Cd4FeOTeSe3 (P1)

Cd4FeOTeSe3 was built from Cd4FeOSe4 (I-4; itself a constructed crystal) by replacing 25% of the Se by Te in an ordered pattern.

How was it computed?
The geometry is from r2SCAN (VASP, 520 eV cutoff). Values from PBEsol (VASP) and the machine-learned potential SevenNet-l3i5 follow a separate relaxation.

Computing times, on virtual CPUs of a shared Intel Xeon server
Method | k-points | One run
r2SCAN (VASP) | 6×6×6 | not given
PBEsol (VASP) | 6×6×6 | not given
SCAN+rVV10 (VASP) | 6×6×6 | not given
SevenNet-l3i5 | n/a | under 1 s on 1 CPU
PBEsol+DMFT (w2dynamics) | 6×6×6 | 12 min on 16 CPUs
One run is the wall time to compute the 10-atom cell from scratch, at fixed geometry with those k-points, plus any analysis of its bands, orbitals and charges, which differs between methods. DMFT's k-points and times are for primitive cells, which can have fewer atoms, and one run covers its bands and all the iterations of its loop.

The spins were started parallel, and another order may lie lower. The k-mesh alone can make changes of about 3% in the density of states, so its trend here is hardly resolved. A review of the runs doubts the density of states and band gap from r2SCAN (VASP) and SCAN+rVV10 (VASP), as the run may have ended in a false, metastable or unconverged electronic or spin state.

Where are the atoms?
data_Cd4FeOTeSe3
_symmetry_space_group_name_H-M 'P1'
_symmetry_Int_Tables_number 1
_cell_length_a 5.942
_cell_length_b 7.2
_cell_length_c 7.213
_cell_angle_alpha 80.34
_cell_angle_beta 66.09
_cell_angle_gamma 65.76
loop_
_atom_site_label
_atom_site_fract_x
_atom_site_fract_y
_atom_site_fract_z
O1 0.745 0.5024 0.5054
Fe1 0.0266 0.9962 0.9839
Te1 0.5693 0.105 0.2902
Se1 0.1412 0.2965 0.8934
Se2 0.9664 0.8918 0.709
Se3 0.332 0.7039 0.0986
Cd1 0.7799 0.5952 0.769
Cd2 0.4413 0.757 0.4091
Cd3 0.1195 0.4182 0.2324
Cd4 0.6289 0.2339 0.609

What is known of its stability?
At 0 K, SevenNet-l3i5 finds no imaginary vibration in a supercell of 80 atoms. Its r2SCAN energy of mixing from Cd4FeOSe4 and Cd4FeOTe4 in the I-4 structure is +5 meV/atom.

What does the calculation predict?
Formation energy (eV/atom): r2SCAN gives −0.651, PBEsol gives −0.449
Spin moment per atom (μB): r2SCAN gives 0.40, PBEsol gives 0.40
Volume per atom (Å³): r2SCAN gives 25.72, PBEsol gives 25.00, SevenNet-l3i5 gives 26.36
Bulk modulus (GPa): SevenNet-l3i5 gives 46

It has no band gap in r2SCAN, and the states at the Fermi level are mainly Fe d. Dynamical mean-field theory (PBEsol+DMFT in w2dynamics; U = 7.2 eV and J = 0.82 eV on Fe d; a static U of 8 eV on O p and 3 eV on Se p and 2 eV on Te p) describes the paramagnet at 600 K. Such results depend on U and J, and a gap is typically 0.6 eV off. The paramagnet is an insulator, whose states are 47% Fe d just below the gap and 83% just above. It has a gap of about 0.3 eV and unscreened d moments of up to 3.4 μB.